Relaxed structures from a DFT study of Au (Fm-3m); in tension along [111]

They can include metastable forms, forms that only their symmetry keeps from distorting, and reference structures, such as a clean host or a free molecule. Many lattices were held, and may come from another functional.

The crystal (Au), relaxed in r2SCAN with its tensile strain held at 1% and its other strains free:
{"group": "R-3m", "cell": {"a": 2.905, "c": 7.216}, "sites": [["Au", "3a", 0, 0, 0]]}

The crystal (Au), relaxed in r2SCAN with its tensile strain held at 2.5% and its other strains free:
{"group": "R-3m", "cell": {"a": 2.889, "c": 7.323}, "sites": [["Au", "3a", 0, 0, 0]]}

The crystal (Au), relaxed in r2SCAN with its tensile strain held at 5% and its other strains free:
{"group": "R-3m", "cell": {"a": 2.865, "c": 7.502}, "sites": [["Au", "3a", 0, 0, 0]]}

The crystal (Au), relaxed in r2SCAN with its tensile strain held at 7.5% and its other strains free:
{"group": "R-3m", "cell": {"a": 2.846, "c": 7.681}, "sites": [["Au", "3a", 0, 0, 0]]}

The crystal (Au), relaxed in r2SCAN with its tensile strain held at 10% and its other strains free:
{"group": "R-3m", "cell": {"a": 2.828, "c": 7.859}, "sites": [["Au", "3a", 0, 0, 0]]}

The crystal (Au), relaxed in r2SCAN with its tensile strain held at 12.5% and its other strains free:
{"group": "R-3m", "cell": {"a": 2.814, "c": 8.038}, "sites": [["Au", "3a", 0, 0, 0]]}

The crystal (Au), relaxed in r2SCAN with its tensile strain held at 15% and its other strains free:
{"group": "R-3m", "cell": {"a": 2.801, "c": 8.216}, "sites": [["Au", "3a", 0, 0, 0]]}

The crystal (Au), relaxed in r2SCAN with its tensile strain held at 17.5% and its other strains free:
{"group": "R-3m", "cell": {"a": 2.79, "c": 8.395}, "sites": [["Au", "3a", 0, 0, 0]]}

The crystal (Au), relaxed in r2SCAN with its tensile strain held at 20% and its other strains free:
{"group": "R-3m", "cell": {"a": 2.779, "c": 8.574}, "sites": [["Au", "3a", 0, 0, 0]]}

The crystal (Au), relaxed in r2SCAN with its tensile strain held at 18.75% and its other strains free:
{"group": "R-3m", "cell": {"a": 2.785, "c": 8.484}, "sites": [["Au", "3a", 0, 0, 0]]}

The crystal (Au), relaxed in r2SCAN with its tensile strain held at 16.73% and its other strains free:
{"group": "R-3m", "cell": {"a": 2.793, "c": 8.34}, "sites": [["Au", "3a", 0, 0, 0]]}

The crystal (Au), relaxed in PBEsol with its tensile strain held at 1% and its other strains free:
{"group": "R-3m", "cell": {"a": 2.876, "c": 7.144}, "sites": [["Au", "3a", 0, 0, 0]]}

The crystal (Au), relaxed in PBEsol with its tensile strain held at 2.5% and its other strains free:
{"group": "R-3m", "cell": {"a": 2.86, "c": 7.25}, "sites": [["Au", "3a", 0, 0, 0]]}

The crystal (Au), relaxed in PBEsol with its tensile strain held at 5% and its other strains free:
{"group": "R-3m", "cell": {"a": 2.838, "c": 7.426}, "sites": [["Au", "3a", 0, 0, 0]]}

The crystal (Au), relaxed in PBEsol with its tensile strain held at 7.5% and its other strains free:
{"group": "R-3m", "cell": {"a": 2.819, "c": 7.603}, "sites": [["Au", "3a", 0, 0, 0]]}

The crystal (Au), relaxed in PBEsol with its tensile strain held at 10% and its other strains free:
{"group": "R-3m", "cell": {"a": 2.803, "c": 7.78}, "sites": [["Au", "3a", 0, 0, 0]]}

The crystal (Au), relaxed in PBEsol with its tensile strain held at 12.5% and its other strains free:
{"group": "R-3m", "cell": {"a": 2.789, "c": 7.957}, "sites": [["Au", "3a", 0, 0, 0]]}

The crystal (Au), relaxed in PBEsol with its tensile strain held at 15% and its other strains free:
{"group": "R-3m", "cell": {"a": 2.777, "c": 8.134}, "sites": [["Au", "3a", 0, 0, 0]]}

The crystal (Au), relaxed in PBEsol with its tensile strain held at 20% and its other strains free:
{"group": "R-3m", "cell": {"a": 2.758, "c": 8.487}, "sites": [["Au", "3a", 0, 0, 0]]}

The crystal (Au), relaxed in PBEsol with its tensile strain held at 17.5% and its other strains free:
{"group": "R-3m", "cell": {"a": 2.767, "c": 8.311}, "sites": [["Au", "3a", 0, 0, 0]]}

The crystal (Au), relaxed in RPBE with its tensile strain held at 1% and its other strains free:
{"group": "R-3m", "cell": {"a": 2.958, "c": 7.347}, "sites": [["Au", "3a", 0, 0, 0]]}

The crystal (Au), relaxed in RPBE with its tensile strain held at 2.5% and its other strains free:
{"group": "R-3m", "cell": {"a": 2.941, "c": 7.456}, "sites": [["Au", "3a", 0, 0, 0]]}

The crystal (Au), relaxed in RPBE with its tensile strain held at 5% and its other strains free:
{"group": "R-3m", "cell": {"a": 2.918, "c": 7.638}, "sites": [["Au", "3a", 0, 0, 0]]}

The crystal (Au), relaxed in RPBE with its tensile strain held at 7.5% and its other strains free:
{"group": "R-3m", "cell": {"a": 2.899, "c": 7.819}, "sites": [["Au", "3a", 0, 0, 0]]}

The crystal (Au), relaxed in RPBE with its tensile strain held at 10% and its other strains free:
{"group": "R-3m", "cell": {"a": 2.882, "c": 8.001}, "sites": [["Au", "3a", 0, 0, 0]]}

The crystal (Au), relaxed in RPBE with its tensile strain held at 12.5% and its other strains free:
{"group": "R-3m", "cell": {"a": 2.868, "c": 8.183}, "sites": [["Au", "3a", 0, 0, 0]]}

The crystal (Au), relaxed in RPBE with its tensile strain held at 17.5% and its other strains free:
{"group": "R-3m", "cell": {"a": 2.844, "c": 8.547}, "sites": [["Au", "3a", 0, 0, 0]]}

The crystal (Au), relaxed in RPBE with its tensile strain held at 20% and its other strains free:
{"group": "R-3m", "cell": {"a": 2.834, "c": 8.729}, "sites": [["Au", "3a", 0, 0, 0]]}

The crystal (Au), relaxed in RPBE with its tensile strain held at 15% and its other strains free:
{"group": "R-3m", "cell": {"a": 2.855, "c": 8.365}, "sites": [["Au", "3a", 0, 0, 0]]}
